Relaxed surfaces of V4O9 (Pbcn)

Miller indices refer to the conventional cell with roughly a = 8.7 Å, b = 10.2 Å, c = 8.1 Å. A slab's termination, or an adsorbate's site, needn't be the most stable one. Unless it was free, the lattice is the bulk crystal's, which may come from another functional.

A (011) slab with OH added as an adsorbate (1 H, 73 O and 32 V atoms, net moment 15 μB), relaxed in r2SCAN+U with the first 29 atoms held:
106
Lattice="8.4085 0 0 0 13.0422 0 0 0 29.25" pbc="T T F"
O 4.597 12.007 5.678
O 4.092 5.617 5.984
O 5.405 2.657 6.986
V 4.742 12.235 7.229
V 4.056 6.272 7.41
O 2.606 7.164 7.571
O 6.219 13.022 7.607
O 5.592 7.206 7.677
O 3.703 0.541 7.864
O 8.263 7.169 7.947
V 5.454 1.656 8.188
O 4.356 10.726 8.16
O 4.083 5.033 8.731
V 6.854 7.53 8.833
V 1.434 7.625 8.987
O 1.281 2.384 9.072
O 6.959 2.531 9.164
V 2.666 1.183 9.289
O 4.129 2.342 9.539
O 8.347 8.889 9.531
O 2.869 8.863 9.572
V 4.259 9.793 9.611
O 5.669 8.876 9.676
V 8.314 2.737 10.067
V 4.092 4.024 10.115
O 6.809 6.414 10.055
O 1.438 6.478 10.117
O 5.583 0.249 10.448
O 2.59 0.183 10.555
O 7.009 11.085 10.717
V 8.33 10.084 10.807
O 1.359 10.935 10.843
O 2.723 4.203 11.024
O 8.337 4.244 10.982
O 4.168 10.917 11.006
O 5.442 4.249 11.084
O 8.325 1.47 11.266
V 5.636 12.158 11.563
V 6.793 5.393 11.721
V 1.421 5.201 12.035
V 2.635 11.616 12.124
O 8.25 9.249 12.331
O 2.707 6.633 12.427
O 5.461 6.679 12.414
O 8.304 6.423 12.529
O 4.124 12.811 12.739
V 8.317 0.683 12.831
O 1.267 12.777 12.927
O 6.939 12.793 12.882
V 4.089 6.851 13.336
O 2.6 10.505 13.335
O 1.453 4.341 13.384
O 6.848 4.331 13.445
O 5.663 10.393 13.4
V 8.298 7.926 13.459
O 5.513 2.028 13.826
V 4.16 1.057 13.944
O 2.759 1.953 13.921
O 8.315 1.958 14.063
O 4.074 8.345 14.274
O 4.077 5.499 14.447
O 6.923 8.114 14.367
O 1.262 8.171 14.383
V 6.861 3.196 14.625
V 5.625 9.55 14.761
V 2.557 9.435 15.052
V 1.437 2.569 15.238
O 4.22 0.274 15.505
O 8.379 3.82 15.786
O 4.125 10.524 15.77
O 6.952 10.538 15.756
O 1.27 10.593 15.801
O 5.581 3.797 15.92
V 4.139 4.656 15.965
O 2.805 3.666 16.056
O 1.385 1.422 16.343
O 6.832 1.484 16.35
O 5.654 8.267 16.649
O 2.6 8.37 16.744
V 8.276 10.796 16.724
V 4.19 12.03 16.675
O 1.46 5.923 17.028
V 0.084 4.974 17.162
O 4.151 5.86 17.229
O 7.081 5.868 17.229
O 8.227 12.424 17.377
O 2.856 12.289 17.594
O 5.632 12.26 17.607
V 6.71 0.717 17.739
V 5.643 7.127 17.789
V 2.651 7.239 17.93
O 8.273 9.728 18.071
V 1.299 0.083 18.539
O 5.47 1.699 18.53
O 0.28 4.063 18.622
O 4.068 7.585 18.819
O 8.051 1.216 18.938
O 2.154 1.752 19.115
O 1.38 7.535 19.091
O 6.807 7.587 19.208
H 5.034 1.444 19.354
V 8.26 8.478 19.371
V 0.713 2.568 19.541
O 1.317 12.144 19.759
O 8.306 9.119 20.805
O 0.628 2.802 21.096

A (011) slab with O added as an adsorbate (73 O and 32 V atoms, net moment 14 μB), relaxed in r2SCAN+U with the first 29 atoms held:
105
Lattice="8.4085 0 0 0 13.0422 0 0 0 29.25" pbc="T T F"
O 4.597 12.007 5.678
O 4.092 5.617 5.984
O 5.405 2.657 6.986
V 4.742 12.235 7.229
V 4.056 6.272 7.41
O 2.606 7.164 7.571
O 6.219 13.022 7.607
O 5.592 7.206 7.677
O 3.703 0.541 7.864
O 8.263 7.169 7.947
V 5.454 1.656 8.188
O 4.356 10.726 8.16
O 4.083 5.033 8.731
V 6.854 7.53 8.833
V 1.434 7.625 8.987
O 1.281 2.384 9.072
O 6.959 2.531 9.164
V 2.666 1.183 9.289
O 4.129 2.342 9.539
O 8.347 8.889 9.531
O 2.869 8.863 9.572
V 4.259 9.793 9.611
O 5.669 8.876 9.676
V 8.314 2.737 10.067
V 4.092 4.024 10.115
O 6.809 6.414 10.055
O 1.438 6.478 10.117
O 5.583 0.249 10.448
O 2.59 0.183 10.555
O 7.014 11.09 10.725
V 8.34 10.095 10.797
O 1.366 10.954 10.81
O 2.725 4.208 11.03
O 8.347 4.233 10.997
O 4.165 10.926 11
O 5.447 4.248 11.072
O 8.334 1.438 11.229
V 5.641 12.164 11.571
V 6.791 5.385 11.747
V 1.424 5.22 12.029
V 2.629 11.633 12.097
O 8.297 9.27 12.324
O 2.706 6.67 12.392
O 5.448 6.691 12.415
O 8.295 6.425 12.52
O 4.109 12.828 12.72
V 8.327 0.703 12.816
O 1.27 12.775 12.924
O 6.932 12.84 12.886
V 4.075 6.913 13.312
O 2.603 10.503 13.306
O 6.824 4.323 13.439
O 1.47 4.392 13.402
V 8.295 7.942 13.45
O 5.675 10.474 13.359
O 2.725 2.023 13.821
O 5.459 2.068 13.779
V 4.11 1.108 13.883
O 8.336 2.03 13.976
O 4.093 8.442 14.223
O 1.246 8.131 14.372
O 6.912 8.181 14.351
O 4.029 5.621 14.481
V 6.832 3.182 14.654
V 5.653 9.629 14.722
V 2.581 9.461 15.007
V 1.434 2.671 15.154
O 4.096 0.35 15.475
O 1.267 10.617 15.715
O 6.943 10.635 15.732
O 8.377 3.91 15.75
O 4.152 10.631 15.763
O 5.557 3.924 15.894
O 2.804 3.733 16.026
V 4.116 4.751 15.979
O 6.824 1.629 16.097
O 1.39 1.525 16.262
O 5.648 8.352 16.621
V 4.118 12.122 16.639
O 2.633 8.437 16.678
V 8.302 10.86 16.659
O 1.464 5.991 17.006
V 0.075 5.066 17.107
O 7.084 5.974 17.169
O 8.345 12.504 17.246
O 4.136 5.951 17.275
O 5.533 12.426 17.517
V 6.498 1.024 17.602
O 2.727 12.359 17.595
V 5.65 7.222 17.765
V 2.689 7.325 17.901
O 8.318 9.827 18.039
O 5.432 2.004 18.235
V 1.262 0.153 18.392
O 0.224 4.15 18.597
O 7.934 1.302 18.799
O 4.077 7.732 18.795
O 1.972 1.714 19.039
O 1.407 7.609 19.046
O 6.834 7.678 19.165
V 8.291 8.565 19.324
V 0.533 2.625 19.459
O 1.137 12.289 19.655
O 8.346 9.201 20.76
O 0.387 2.808 21.011

A (011) slab with O2H added as an adsorbate (1 H, 74 O and 32 V atoms, net moment 15 μB), relaxed in r2SCAN+U with the first 29 atoms held:
107
Lattice="8.4085 0 0 0 13.0422 0 0 0 29.25" pbc="T T F"
O 4.597 12.007 5.678
O 4.092 5.617 5.984
O 5.405 2.657 6.986
V 4.742 12.235 7.229
V 4.056 6.272 7.41
O 2.606 7.164 7.571
O 6.219 13.022 7.607
O 5.592 7.206 7.677
O 3.703 0.541 7.864
O 8.263 7.169 7.947
V 5.454 1.656 8.188
O 4.356 10.726 8.16
O 4.083 5.033 8.731
V 6.854 7.53 8.833
V 1.434 7.625 8.987
O 1.281 2.384 9.072
O 6.959 2.531 9.164
V 2.666 1.183 9.289
O 4.129 2.342 9.539
O 8.347 8.889 9.531
O 2.869 8.863 9.572
V 4.259 9.793 9.611
O 5.669 8.876 9.676
V 8.314 2.737 10.067
V 4.092 4.024 10.115
O 6.809 6.414 10.055
O 1.438 6.478 10.117
O 5.583 0.249 10.448
O 2.59 0.183 10.555
O 7.008 11.085 10.721
V 8.328 10.084 10.809
O 1.358 10.932 10.85
O 2.726 4.202 11.029
O 8.344 4.248 10.973
O 4.168 10.912 11.011
O 5.447 4.248 11.076
O 8.328 1.481 11.279
V 5.63 12.16 11.565
V 6.799 5.391 11.713
V 1.423 5.199 12.035
V 2.638 11.61 12.135
O 8.241 9.243 12.331
O 2.708 6.635 12.425
O 5.462 6.662 12.426
O 8.305 6.422 12.53
O 4.121 12.802 12.74
V 8.316 0.679 12.837
O 1.262 12.767 12.932
O 6.937 12.793 12.879
V 4.089 6.848 13.339
O 2.603 10.5 13.346
O 1.448 4.341 13.386
O 6.852 4.319 13.421
O 5.686 10.399 13.417
V 8.301 7.925 13.461
O 2.731 1.935 13.943
O 5.502 2.018 13.86
V 4.14 1.035 13.972
O 8.3 1.935 14.092
O 4.095 8.346 14.271
O 6.935 8.109 14.38
O 1.27 8.178 14.383
O 4.046 5.515 14.473
V 6.843 3.187 14.603
V 5.641 9.557 14.776
V 2.586 9.413 15.053
V 1.427 2.559 15.252
O 4.169 0.237 15.499
O 8.361 3.813 15.791
O 4.147 10.489 15.777
O 6.994 10.533 15.774
O 5.597 3.835 15.893
O 1.311 10.577 15.855
V 4.137 4.654 15.975
O 2.812 3.65 16.06
O 1.352 1.448 16.393
O 6.715 1.422 16.426
O 5.677 8.248 16.669
O 2.601 8.317 16.74
V 4.134 11.998 16.711
V 8.31 10.768 16.755
O 1.456 5.862 17.077
V 0.068 4.936 17.178
O 4.148 5.849 17.261
O 7.083 5.845 17.257
O 8.301 12.399 17.462
O 5.62 12.209 17.643
O 2.768 12.353 17.72
V 6.682 0.635 17.806
V 5.645 7.114 17.81
V 2.666 7.209 17.944
O 4.446 2.196 18.053
O 8.299 9.694 18.092
V 1.339 0.019 18.587
H 3.666 2.025 18.636
O 0.237 3.989 18.647
O 5.482 1.566 18.763
O 4.07 7.592 18.834
O 8.032 1.146 19.039
O 1.385 7.499 19.107
O 2.084 1.656 19.192
O 6.812 7.563 19.236
V 8.273 8.441 19.394
V 0.613 2.531 19.593
O 1.295 12.156 19.855
O 8.33 9.089 20.825
O 0.498 2.808 21.135

A (011) slab with O2H added as an adsorbate (1 H, 74 O and 32 V atoms, net moment 15 μB), relaxed in r2SCAN+U with the first 29 atoms held:
107
Lattice="8.4085 0 0 0 13.0422 0 0 0 29.25" pbc="T T F"
O 4.597 12.007 5.678
O 4.092 5.617 5.984
O 5.405 2.657 6.986
V 4.742 12.235 7.229
V 4.056 6.272 7.41
O 2.606 7.164 7.571
O 6.219 13.022 7.607
O 5.592 7.206 7.677
O 3.703 0.541 7.864
O 8.263 7.169 7.947
V 5.454 1.656 8.188
O 4.356 10.726 8.16
O 4.083 5.033 8.731
V 6.854 7.53 8.833
V 1.434 7.625 8.987
O 1.281 2.384 9.072
O 6.959 2.531 9.164
V 2.666 1.183 9.289
O 4.129 2.342 9.539
O 8.347 8.889 9.531
O 2.869 8.863 9.572
V 4.259 9.793 9.611
O 5.669 8.876 9.676
V 8.314 2.737 10.067
V 4.092 4.024 10.115
O 6.809 6.414 10.055
O 1.438 6.478 10.117
O 5.583 0.249 10.448
O 2.59 0.183 10.555
O 7.01 11.086 10.719
V 8.33 10.083 10.809
O 1.361 10.931 10.848
O 2.725 4.202 11.025
O 8.34 4.249 10.97
O 4.169 10.915 11.009
O 5.444 4.247 11.081
O 8.326 1.485 11.284
V 5.635 12.158 11.563
V 6.797 5.39 11.716
V 1.421 5.202 12.032
V 2.638 11.612 12.13
O 8.246 9.247 12.331
O 2.709 6.635 12.421
O 5.463 6.652 12.437
O 8.304 6.423 12.527
O 4.124 12.813 12.739
V 8.316 0.68 12.84
O 1.264 12.771 12.928
O 6.937 12.792 12.881
V 4.083 6.847 13.343
O 2.606 10.505 13.343
O 1.451 4.34 13.379
O 6.867 4.314 13.425
O 5.669 10.396 13.417
V 8.3 7.924 13.459
O 2.75 1.935 13.944
O 5.51 2.021 13.853
V 4.157 1.044 13.962
O 8.308 1.93 14.1
O 4.082 8.344 14.273
O 6.929 8.11 14.372
O 1.269 8.167 14.378
O 4.027 5.514 14.476
V 6.864 3.196 14.617
V 5.634 9.546 14.774
V 2.565 9.423 15.058
V 1.436 2.548 15.267
O 4.204 0.237 15.504
O 8.379 3.808 15.794
O 4.13 10.497 15.789
O 6.97 10.526 15.771
O 1.283 10.579 15.817
O 5.602 3.849 15.886
V 4.136 4.655 15.98
O 2.816 3.641 16.074
O 1.374 1.421 16.39
O 6.754 1.48 16.452
O 5.669 8.245 16.659
O 2.597 8.34 16.745
V 8.291 10.775 16.743
V 4.182 12.007 16.695
O 1.465 5.889 17.053
V 0.085 4.95 17.179
O 4.152 5.848 17.26
O 7.092 5.85 17.255
O 8.257 12.393 17.432
O 5.626 12.227 17.588
O 2.846 12.27 17.623
V 6.744 0.673 17.818
V 5.649 7.115 17.807
V 2.662 7.224 17.943
O 4.478 2.208 18.052
O 8.288 9.693 18.078
V 1.316 0.044 18.609
H 3.675 2.056 18.628
O 0.275 4.023 18.643
O 5.48 1.532 18.749
O 4.073 7.594 18.828
O 8.07 1.189 19.027
O 1.388 7.507 19.105
O 2.177 1.748 19.161
O 6.81 7.569 19.229
V 8.269 8.453 19.387
V 0.711 2.562 19.588
O 1.348 12.118 19.835
O 8.32 9.102 20.816
O 0.63 2.835 21.133

A (011) slab with O2H added as an adsorbate (1 H, 74 O and 32 V atoms, net moment 15 μB), relaxed in r2SCAN+U with the first 29 atoms held:
107
Lattice="8.4085 0 0 0 13.0422 0 0 0 29.25" pbc="T T F"
O 4.597 12.007 5.678
O 4.092 5.617 5.984
O 5.405 2.657 6.986
V 4.742 12.235 7.229
V 4.056 6.272 7.41
O 2.606 7.164 7.571
O 6.219 13.022 7.607
O 5.592 7.206 7.677
O 3.703 0.541 7.864
O 8.263 7.169 7.947
V 5.454 1.656 8.188
O 4.356 10.726 8.16
O 4.083 5.033 8.731
V 6.854 7.53 8.833
V 1.434 7.625 8.987
O 1.281 2.384 9.072
O 6.959 2.531 9.164
V 2.666 1.183 9.289
O 4.129 2.342 9.539
O 8.347 8.889 9.531
O 2.869 8.863 9.572
V 4.259 9.793 9.611
O 5.669 8.876 9.676
V 8.314 2.737 10.067
V 4.092 4.024 10.115
O 6.809 6.414 10.055
O 1.438 6.478 10.117
O 5.583 0.249 10.448
O 2.59 0.183 10.555
O 7.007 11.084 10.719
V 8.329 10.085 10.809
O 1.355 10.938 10.842
O 2.721 4.203 11.022
O 8.337 4.237 10.995
O 4.166 10.918 11.003
O 5.439 4.257 11.088
O 8.326 1.45 11.243
V 5.633 12.158 11.564
V 6.792 5.403 11.723
V 1.42 5.202 12.035
V 2.634 11.619 12.123
O 8.252 9.247 12.331
O 2.703 6.638 12.426
O 5.458 6.726 12.379
O 8.303 6.42 12.532
O 4.12 12.81 12.733
V 8.315 0.686 12.819
O 1.266 12.782 12.93
O 6.937 12.796 12.881
V 4.097 6.871 13.313
O 2.601 10.506 13.331
O 1.453 4.35 13.392
O 5.656 10.386 13.379
O 6.817 4.352 13.471
V 8.302 7.928 13.463
O 5.504 2.041 13.798
V 4.152 1.065 13.932
O 2.759 1.975 13.894
O 8.311 1.998 14.012
O 4.071 8.342 14.279
O 4.148 5.48 14.392
O 6.927 8.116 14.369
O 1.265 8.176 14.388
V 6.844 3.184 14.622
V 5.625 9.561 14.752
V 2.563 9.453 15.057
V 1.423 2.609 15.191
O 4.207 0.296 15.49
O 6.959 10.552 15.722
O 8.35 3.833 15.785
O 4.136 10.536 15.757
O 1.272 10.606 15.788
V 4.121 4.683 15.922
O 2.762 3.742 16.019
O 5.539 3.728 15.991
O 6.877 1.425 16.221
O 1.397 1.465 16.294
O 5.655 8.268 16.649
V 8.272 10.817 16.702
V 4.209 12.048 16.674
O 2.595 8.4 16.758
O 1.421 5.967 17.041
V 0.071 4.976 17.17
O 4.124 5.874 17.175
O 7.036 5.823 17.272
O 8.246 12.446 17.348
H 5.76 3.076 17.491
O 2.868 12.292 17.594
O 5.665 12.263 17.551
V 6.762 0.776 17.685
V 5.629 7.131 17.789
V 2.619 7.264 17.938
O 8.255 9.753 18.052
O 5.195 1.446 18.343
O 6.013 2.612 18.346
V 1.312 0.049 18.563
O 0.297 4.042 18.601
O 4.056 7.556 18.82
O 8.056 1.178 18.959
O 2.144 1.728 19.118
O 1.368 7.587 19.105
O 6.796 7.611 19.196
V 8.236 8.522 19.368
V 0.715 2.546 19.549
O 1.318 12.09 19.763
O 8.262 9.171 20.797
O 0.647 2.794 21.101

A (011) slab (72 O and 32 V atoms, net moment 16 μB), relaxed in r2SCAN+U with the first 29 atoms held:
104
Lattice="8.4085 0 0 0 13.0422 0 0 0 29.25" pbc="T T F"
O 4.597 12.007 5.678
O 4.092 5.617 5.984
O 5.405 2.657 6.986
V 4.742 12.235 7.229
V 4.056 6.272 7.41
O 2.606 7.164 7.571
O 6.219 13.022 7.607
O 5.592 7.206 7.677
O 3.703 0.541 7.864
O 8.263 7.169 7.947
V 5.454 1.656 8.188
O 4.356 10.726 8.16
O 4.083 5.033 8.731
V 6.854 7.53 8.833
V 1.434 7.625 8.987
O 1.281 2.384 9.072
O 6.959 2.531 9.164
V 2.666 1.183 9.289
O 4.129 2.342 9.539
O 8.347 8.889 9.531
O 2.869 8.863 9.572
V 4.259 9.793 9.611
O 5.669 8.876 9.676
V 8.314 2.737 10.067
V 4.092 4.024 10.115
O 6.809 6.414 10.055
O 1.438 6.478 10.117
O 5.583 0.249 10.448
O 2.59 0.183 10.555
O 7.009 11.085 10.73
V 8.333 10.087 10.806
O 1.359 10.941 10.834
O 2.722 4.202 11.023
O 8.34 4.241 10.989
O 4.17 10.92 11.004
O 5.441 4.252 11.083
O 8.33 1.459 11.252
V 5.635 12.164 11.57
V 6.797 5.385 11.73
V 1.425 5.213 12.028
V 2.635 11.619 12.119
O 8.269 9.252 12.332
O 2.723 6.645 12.394
O 5.481 6.699 12.396
O 8.3 6.426 12.531
O 4.117 12.814 12.739
V 8.321 0.692 12.828
O 1.264 12.772 12.932
O 6.934 12.814 12.888
V 4.103 6.867 13.306
O 2.613 10.496 13.319
O 6.83 4.316 13.446
O 1.462 4.368 13.388
O 5.663 10.419 13.404
V 8.303 7.931 13.46
O 5.475 2.036 13.833
V 4.124 1.068 13.941
O 2.733 1.98 13.885
O 8.319 1.986 14.033
O 4.094 8.357 14.257
O 4.093 5.52 14.412
O 1.285 8.143 14.363
O 6.94 8.154 14.384
V 6.843 3.187 14.646
V 5.619 9.577 14.766
V 2.587 9.418 15.026
V 1.431 2.634 15.204
O 4.134 0.3 15.515
O 1.248 10.54 15.73
O 8.37 3.874 15.769
O 4.113 10.556 15.779
O 6.929 10.585 15.763
O 5.571 3.847 15.937
V 4.136 4.709 15.948
O 2.806 3.718 16.031
O 6.797 1.568 16.221
O 1.38 1.507 16.326
O 5.636 8.328 16.649
O 2.593 8.371 16.729
V 8.295 10.779 16.679
V 4.107 12.067 16.702
O 1.456 5.914 17.107
V 0.044 5.003 17.164
O 4.143 5.914 17.212
O 7.065 5.937 17.192
O 8.334 12.462 17.243
V 6.869 0.579 17.493
O 2.756 12.286 17.608
O 5.482 12.412 17.692
V 5.63 7.177 17.779
V 2.639 7.264 17.939
O 8.275 9.788 18.074
V 1.252 0.112 18.592
O 0.126 4.071 18.618
O 4.057 7.615 18.824
O 7.901 1.217 18.921
O 1.373 7.599 19.1
O 2.008 1.791 19.17
O 6.8 7.633 19.195
V 8.249 8.525 19.377
V 0.528 2.571 19.553
O 1.213 12.153 19.793
O 8.28 9.161 20.812
O 0.386 2.8 21.104

A (011) slab with OH added as an adsorbate (1 H, 73 O and 32 V atoms, net moment 15 μB), relaxed in r2SCAN+U with the first 29 atoms held:
106
Lattice="8.4085 0 0 0 13.0422 0 0 0 29.25" pbc="T T F"
O 4.597 12.007 5.678
O 4.092 5.617 5.984
O 5.405 2.657 6.986
V 4.742 12.235 7.229
V 4.056 6.272 7.41
O 2.606 7.164 7.571
O 6.219 13.022 7.607
O 5.592 7.206 7.677
O 3.703 0.541 7.864
O 8.263 7.169 7.947
V 5.454 1.656 8.188
O 4.356 10.726 8.16
O 4.083 5.033 8.731
V 6.854 7.53 8.833
V 1.434 7.625 8.987
O 1.281 2.384 9.072
O 6.959 2.531 9.164
V 2.666 1.183 9.289
O 4.129 2.342 9.539
O 8.347 8.889 9.531
O 2.869 8.863 9.572
V 4.259 9.793 9.611
O 5.669 8.876 9.676
V 8.314 2.737 10.067
V 4.092 4.024 10.115
O 6.809 6.414 10.055
O 1.438 6.478 10.117
O 5.583 0.249 10.448
O 2.59 0.183 10.555
V 8.336 10.066 10.828
O 1.348 10.933 10.839
O 7.008 11.06 10.753
O 2.719 4.206 11.024
O 8.341 4.24 10.996
O 4.171 10.911 11.002
O 5.441 4.26 11.077
O 8.335 1.439 11.236
V 5.631 12.156 11.561
V 6.789 5.41 11.723
V 1.418 5.198 12.037
V 2.63 11.573 12.153
O 2.7 6.633 12.43
O 5.442 6.741 12.383
O 8.297 9.22 12.361
O 8.29 6.412 12.566
O 4.109 12.797 12.731
V 8.323 0.673 12.809
O 1.264 12.759 12.948
O 6.939 12.791 12.877
V 4.089 6.874 13.323
O 2.615 10.459 13.311
O 1.457 4.334 13.39
O 6.777 4.318 13.424
O 5.645 10.416 13.368
V 8.31 7.921 13.506
O 5.486 1.983 13.79
V 4.122 1.037 13.93
O 2.748 1.975 13.889
O 8.307 1.992 13.995
O 4.09 8.352 14.325
O 4.138 5.534 14.434
O 1.285 8.072 14.429
O 6.932 8.149 14.424
V 6.814 3.159 14.591
V 5.614 9.588 14.73
V 1.412 2.664 15.153
V 2.61 9.136 15.391
O 4.144 0.239 15.495
O 8.319 3.897 15.705
O 6.93 10.578 15.74
O 1.274 10.459 15.753
O 4.121 10.468 15.833
O 5.508 3.727 15.896
O 2.739 3.79 16.016
V 4.137 4.681 15.951
O 6.821 1.516 16.196
O 1.364 1.539 16.279
V 8.307 10.741 16.655
V 4.125 12.024 16.694
O 2.62 8.274 16.757
O 5.644 8.305 16.797
V 8.313 5.022 17.086
O 1.248 6.015 17.072
O 4.198 5.845 17.247
O 6.853 5.888 17.152
O 8.367 12.424 17.236
V 6.902 0.552 17.48
O 2.782 12.263 17.605
O 5.506 12.386 17.676
V 5.597 7.16 17.907
O 8.249 9.727 18.038
V 2.636 6.774 18.339
O 0.041 4.063 18.504
V 1.285 0.103 18.565
O 7.964 1.23 18.884
O 4.123 7.565 18.882
O 2.069 1.796 19.056
O 6.779 7.548 19.154
O 1.319 7.641 19.3
V 0.61 2.608 19.441
O 2.543 5.312 19.387
V 8.258 8.538 19.397
O 1.253 12.18 19.798
H 2.067 5.463 20.214
O 8.184 9.285 20.776
O 0.51 2.879 20.99

A (011) slab with OH added as an adsorbate (1 H, 73 O and 32 V atoms, net moment 15 μB), relaxed in r2SCAN+U with the first 29 atoms held:
106
Lattice="8.4085 0 0 0 13.0422 0 0 0 29.25" pbc="T T F"
O 4.597 12.007 5.678
O 4.092 5.617 5.984
O 5.405 2.657 6.986
V 4.742 12.235 7.229
V 4.056 6.272 7.41
O 2.606 7.164 7.571
O 6.219 13.022 7.607
O 5.592 7.206 7.677
O 3.703 0.541 7.864
O 8.263 7.169 7.947
V 5.454 1.656 8.188
O 4.356 10.726 8.16
O 4.083 5.033 8.731
V 6.854 7.53 8.833
V 1.434 7.625 8.987
O 1.281 2.384 9.072
O 6.959 2.531 9.164
V 2.666 1.183 9.289
O 4.129 2.342 9.539
O 8.347 8.889 9.531
O 2.869 8.863 9.572
V 4.259 9.793 9.611
O 5.669 8.876 9.676
V 8.314 2.737 10.067
V 4.092 4.024 10.115
O 6.809 6.414 10.055
O 1.438 6.478 10.117
O 5.583 0.249 10.448
O 2.59 0.183 10.555
V 8.335 10.064 10.832
O 1.343 10.936 10.836
O 7.003 11.053 10.766
O 2.718 4.202 11.023
O 8.342 4.241 10.993
O 4.173 10.909 11.004
O 5.441 4.261 11.079
O 8.335 1.447 11.244
V 5.629 12.158 11.563
V 6.792 5.407 11.721
V 1.42 5.199 12.034
V 2.629 11.57 12.152
O 2.708 6.639 12.409
O 5.452 6.743 12.383
O 8.312 9.219 12.367
O 8.295 6.41 12.558
O 4.105 12.798 12.733
V 8.322 0.674 12.816
O 6.938 12.793 12.881
O 1.262 12.757 12.951
V 4.091 6.871 13.311
O 2.621 10.45 13.302
O 1.457 4.342 13.39
O 6.779 4.312 13.427
O 5.651 10.411 13.419
V 8.324 7.914 13.505
O 5.483 1.974 13.803
V 4.117 1.03 13.941
O 2.747 1.973 13.913
O 8.305 1.987 14.01
O 4.094 8.338 14.33
O 4.127 5.506 14.394
O 1.295 8.055 14.439
O 6.942 8.13 14.413
V 6.808 3.158 14.599
V 5.629 9.562 14.77
V 1.404 2.67 15.172
V 2.626 9.093 15.411
O 4.139 0.213 15.498
O 8.304 3.889 15.721
O 1.318 10.443 15.748
O 6.972 10.546 15.762
O 5.49 3.726 15.894
V 4.128 4.695 15.93
O 4.119 10.442 15.856
O 2.724 3.817 16.025
O 6.812 1.514 16.213
O 1.37 1.551 16.305
V 8.355 10.737 16.658
V 4.118 12.003 16.702
O 2.645 8.2 16.763
O 5.677 8.327 16.774
V 8.274 4.995 17.128
O 1.17 6.021 17.13
O 6.803 5.828 17.197
O 4.185 5.894 17.202
O 8.387 12.426 17.218
V 6.898 0.525 17.478
O 2.783 12.254 17.623
O 5.507 12.36 17.674
V 5.643 7.208 17.924
O 8.342 9.764 18.069
V 2.683 6.693 18.313
O 0.028 4.024 18.543
V 1.278 0.085 18.583
O 7.934 1.181 18.91
O 4.209 7.571 18.876
O 2.035 1.784 19.099
O 6.902 7.568 19.12
O 1.456 7.678 19.301
O 2.645 5.283 19.369
V 8.371 8.544 19.395
V 0.558 2.567 19.48
O 1.245 12.153 19.808
H 2.318 5.352 20.276
O 8.248 9.221 20.808
O 0.461 2.855 21.028

A (011) slab with OH added as an adsorbate (1 H, 73 O and 32 V atoms, net moment 15 μB), relaxed in r2SCAN+U with the first 29 atoms held:
106
Lattice="8.4085 0 0 0 13.0422 0 0 0 29.25" pbc="T T F"
O 4.597 12.007 5.678
O 4.092 5.617 5.984
O 5.405 2.657 6.986
V 4.742 12.235 7.229
V 4.056 6.272 7.41
O 2.606 7.164 7.571
O 6.219 13.022 7.607
O 5.592 7.206 7.677
O 3.703 0.541 7.864
O 8.263 7.169 7.947
V 5.454 1.656 8.188
O 4.356 10.726 8.16
O 4.083 5.033 8.731
V 6.854 7.53 8.833
V 1.434 7.625 8.987
O 1.281 2.384 9.072
O 6.959 2.531 9.164
V 2.666 1.183 9.289
O 4.129 2.342 9.539
O 8.347 8.889 9.531
O 2.869 8.863 9.572
V 4.259 9.793 9.611
O 5.669 8.876 9.676
V 8.314 2.737 10.067
V 4.092 4.024 10.115
O 6.809 6.414 10.055
O 1.438 6.478 10.117
O 5.583 0.249 10.448
O 2.59 0.183 10.555
V 8.336 10.065 10.829
O 1.346 10.933 10.836
O 7.008 11.057 10.757
O 2.719 4.204 11.023
O 8.342 4.24 10.995
O 4.171 10.911 11
O 5.441 4.261 11.078
O 8.335 1.442 11.238
V 5.631 12.156 11.561
V 6.793 5.407 11.722
V 1.42 5.198 12.038
V 2.631 11.57 12.15
O 2.71 6.629 12.426
O 5.452 6.733 12.396
O 8.305 9.219 12.364
O 8.294 6.41 12.564
O 4.11 12.794 12.734
V 8.324 0.67 12.81
O 1.264 12.754 12.947
O 6.939 12.791 12.879
V 4.093 6.864 13.329
O 2.62 10.451 13.303
O 1.46 4.336 13.391
O 6.784 4.312 13.426
O 5.644 10.414 13.369
V 8.314 7.918 13.507
O 5.489 1.978 13.796
V 4.125 1.031 13.935
O 2.752 1.969 13.894
O 8.312 1.986 13.999
O 4.092 8.342 14.33
O 4.133 5.518 14.432
O 1.283 8.061 14.438
O 6.931 8.144 14.418
V 6.819 3.154 14.593
V 5.616 9.583 14.729
V 1.417 2.654 15.161
V 2.614 9.124 15.397
O 4.146 0.231 15.5
O 8.325 3.888 15.709
O 1.281 10.459 15.729
O 6.936 10.571 15.737
O 4.125 10.459 15.832
O 5.517 3.72 15.899
O 2.745 3.777 16.025
V 4.141 4.671 15.953
O 6.829 1.502 16.205
O 1.364 1.527 16.284
V 8.319 10.728 16.644
V 4.128 12.013 16.696
O 2.622 8.277 16.771
O 5.655 8.293 16.798
V 8.327 5.008 17.095
O 1.261 6.004 17.087
O 4.205 5.842 17.241
O 6.865 5.871 17.167
O 8.374 12.402 17.247
V 6.908 0.535 17.487
O 2.786 12.244 17.61
O 5.508 12.371 17.677
V 5.608 7.149 17.908
O 8.283 9.687 18.007
V 2.643 6.762 18.355
O 0.059 4.04 18.503
V 1.29 0.079 18.579
O 7.971 1.208 18.894
O 4.135 7.55 18.887
O 2.077 1.772 19.069
O 6.79 7.542 19.156
O 1.33 7.625 19.318
V 0.618 2.587 19.447
O 2.566 5.297 19.406
V 8.271 8.528 19.389
O 1.261 12.158 19.812
H 2.14 5.452 20.259
O 8.191 9.296 20.756
O 0.514 2.866 20.995
